Relaxed surfaces of ZrTe2 (P-3m1)

Miller indices refer to the conventional cell with roughly a = 4.0 Å, c = 6.6 Å. A slab's termination, or an adsorbate's site, needn't be the most stable one. Unless it was free, the lattice is the bulk crystal's, which may come from another functional.

A (01-11) slab (10 Te and 5 Zr atoms), relaxed in r2SCAN+rVV10:
15
Lattice="3.9965 0 0 -1.9982 7.5768 0 0 0 27.7507" pbc="T T F"
Te 0 5.601 7.117
Te 1.998 1.971 7.906
Zr 1.998 7.387 7.936
Te 1.998 7.026 10.687
Zr 1.998 1.618 10.779
Te 0 3.689 10.998
Te 1.998 1.07 13.637
Zr 0 3.162 13.875
Te 1.998 5.254 14.113
Te 0 2.635 16.753
Zr 1.998 4.706 16.972
Te 0 6.875 17.063
Te 1.998 4.353 19.844
Zr 0 6.513 19.815
Te 0 0.723 20.633

A (02-21) slab (20 Te and 10 Zr atoms), relaxed in r2SCAN+rVV10:
30
Lattice="3.9965 0 0 -1.9982 13.9175 0 0 0 31.4398" pbc="T T F"
Te 0 5.718 7.071
Zr 1.998 7.213 8.334
Te 0 9.321 8.82
Te 1.998 12.989 8.83
Zr 1.998 0.629 10.022
Te 0 2.739 10.472
Te 1.998 6.193 10.923
Zr 0 8.281 11.513
Te 1.998 10.261 12.187
Te 0 13.584 12.628
Zr 0 1.758 13.207
Te 1.998 3.724 13.887
Te 0 7.117 14.19
Zr 1.998 9.112 14.86
Te 0 11.1 15.569
Te 0 0.593 15.871
Zr 1.998 2.58 16.58
Te 0 4.576 17.25
Te 1.998 7.968 17.553
Zr 0 9.934 18.233
Te 1.998 12.026 18.812
Te 1.998 1.432 19.253
Zr 0 3.412 19.927
Te 1.998 5.5 20.517
Te 0 8.953 20.968
Zr 1.998 11.063 21.417
Te 0 2.371 22.619
Te 0 12.621 22.61
Zr 1.998 4.48 23.106
Te 0 5.975 24.369

A (10-10) slab (10 Te and 5 Zr atoms), relaxed in r2SCAN+rVV10:
15
Lattice="3.9965 0 0 0 6.7401 0 0 0 31.1516" pbc="T T F"
Te 0 5.413 7.164
Zr 1.998 6.538 8.76
Te 0 1.712 9.76
Te 1.998 4.902 11.014
Zr 0 0.024 12.119
Te 1.998 1.771 13.27
Te 0 4.977 14.415
Zr 1.998 0 15.576
Te 0 1.763 16.736
Te 1.998 4.969 17.882
Zr 0 6.716 19.033
Te 1.998 1.838 20.138
Te 0 5.028 21.392
Zr 1.998 0.202 22.391
Te 0 1.327 23.988

A (20-21) slab (20 Te and 10 Zr atoms), relaxed in r2SCAN+rVV10:
30
Lattice="3.9965 0 0 1.9982 13.9175 0 0 0 33.2008" pbc="T T F"
Te 3.996 5.074 7.221
Te 3.996 11.263 8.99
Zr 1.998 5.573 9.102
Te 3.996 7.117 10.611
Te 1.998 3.352 10.8
Zr 1.998 11.953 10.817
Te 3.996 13.562 12.253
Zr 3.996 4.832 12.392
Te 1.998 9.824 12.607
Te 1.998 6.221 13.952
Zr 3.996 11.352 14.139
Te 3.996 2.514 14.156
Zr 1.998 3.92 15.722
Te 1.998 12.779 15.666
Te 3.996 9.064 15.916
Te 3.996 5.357 17.285
Te 1.998 1.642 17.535
Zr 1.998 10.501 17.479
Te 3.996 11.907 19.044
Zr 3.996 3.069 19.062
Te 1.998 8.199 19.248
Te 1.998 4.597 20.594
Zr 3.996 9.589 20.809
Te 3.996 0.859 20.948
Zr 1.998 2.468 22.384
Te 1.998 11.068 22.401
Te 3.996 7.304 22.59
Zr 1.998 8.848 24.099
Te 3.996 3.158 24.211
Te 3.996 9.347 25.98

A (01-13) slab (16 Te and 8 Zr atoms), relaxed in r2SCAN+rVV10:
24
Lattice="3.9965 0 0 -1.9982 12.379 0 0 0 29.9047" pbc="T T F"
Te 1.998 1.764 7.557
Zr 1.998 12.307 8.675
Te 0 10.345 8.829
Te 0 4.837 9.341
Zr 1.998 2.944 10.219
Te 0 1.017 11.227
Te 1.998 7.778 11.239
Zr 0 5.852 12.085
Te 1.998 3.91 12.949
Te 0 10.658 13.156
Zr 1.998 8.726 13.99
Te 0 6.781 14.826
Te 0 1.161 15.079
Zr 0 11.596 15.914
Te 1.998 9.664 16.748
Te 1.998 4.032 16.956
Zr 0 2.09 17.82
Te 1.998 0.165 18.666
Te 0 6.925 18.678
Zr 1.998 4.998 19.685
Te 0 3.106 20.564
Te 1.998 9.976 21.076
Zr 0 8.014 21.23
Te 1.998 6.178 22.348

A (30-31) slab (20 Te and 10 Zr atoms), relaxed in r2SCAN+rVV10:
30
Lattice="3.9965 0 0 1.9982 20.5144 0 0 0 28.1059" pbc="T T F"
Te 3.996 5.346 7.175
Te 3.996 11.563 8.418
Zr 1.998 5.991 9.011
Te 3.996 18.255 9.486
Zr 1.998 12.443 10.16
Te 3.996 7.652 10.389
Te 1.998 3.922 10.888
Zr 1.998 19.092 11.249
Te 3.996 14.179 11.446
Te 1.998 10.481 12.146
Zr 3.996 5.531 12.359
Te 1.998 0.296 12.557
Te 1.998 17.113 13.212
Zr 3.996 12.136 13.502
Te 1.998 7.021 13.818
Te 3.996 3.346 14.288
Zr 3.996 18.746 14.604
Te 1.998 13.769 14.894
Te 3.996 10.072 15.549
Zr 1.998 4.836 15.747
Te 1.998 20.4 15.96
Te 3.996 16.703 16.66
Zr 1.998 11.79 16.857
Te 3.996 6.446 17.218
Te 1.998 2.715 17.717
Zr 1.998 18.439 17.946
Te 3.996 12.627 18.62
Zr 3.996 4.377 19.095
Te 3.996 19.319 19.688
Te 1.998 5.021 20.931

A (10-12) slab (14 Te and 7 Zr atoms), relaxed in r2SCAN+rVV10:
21
Lattice="3.9965 0 0 0 9.6615 0 0 0 33.6335" pbc="T T F"
Te 0 2.69 7.722
Zr 1.998 2.084 9.573
Te 1.998 8.97 9.88
Te 0 2.626 11.662
Zr 0 9.412 12.017
Te 0 6.525 12.314
Te 1.998 0.143 14.063
Zr 1.998 6.905 14.395
Te 1.998 4.031 14.745
Te 0 7.328 16.463
Zr 0 4.445 16.817
Te 0 1.562 17.171
Te 1.998 4.858 18.888
Zr 1.998 1.984 19.239
Te 1.998 8.746 19.571
Te 0 2.364 21.32
Zr 0 9.139 21.617
Te 0 6.264 21.971
Te 1.998 9.581 23.754
Zr 1.998 6.805 24.06
Te 0 6.199 25.912

A (10-11) slab (10 Te and 5 Zr atoms), relaxed in r2SCAN+rVV10:
15
Lattice="3.9965 0 0 1.9982 7.5768 0 0 0 30.9853" pbc="T T F"
Te 3.996 4.28 7.441
Zr 1.998 4.306 9.387
Te 1.998 1.765 10.548
Te 3.996 5.467 11.204
Zr 3.996 2.842 12.438
Te 3.996 0.212 13.653
Te 1.998 3.88 14.251
Zr 1.998 1.253 15.493
Te 3.996 6.202 16.734
Te 3.996 2.294 17.332
Zr 1.998 7.241 18.548
Te 1.998 4.616 19.781
Te 1.998 0.741 20.438
Zr 3.996 5.777 21.598
Te 1.998 5.803 23.544

A (10-13) slab (16 Te and 8 Zr atoms), relaxed in r2SCAN+rVV10:
24
Lattice="3.9965 0 0 1.9982 12.379 0 0 0 32.4174" pbc="T T F"
Te 3.996 1.644 7.943
Te 3.996 10.259 9.352
Zr 1.998 0.66 9.625
Te 1.998 7.359 11.253
Zr 1.998 10.245 11.531
Te 3.996 0.756 11.777
Te 3.996 4.441 13.133
Zr 3.996 7.33 13.371
Te 3.996 10.231 13.616
Te 1.998 1.532 15.059
Zr 1.998 4.426 15.254
Te 1.998 7.328 15.48
Te 1.998 11.021 16.938
Zr 3.996 1.545 17.164
Te 3.996 4.438 17.358
Te 3.996 8.118 18.802
Zr 3.996 11.019 19.046
Te 1.998 1.53 19.284
Te 1.998 5.214 20.64
Zr 1.998 8.104 20.886
Te 1.998 10.99 21.165
Zr 3.996 5.31 22.793
Te 3.996 8.091 23.066
Te 1.998 4.326 24.475
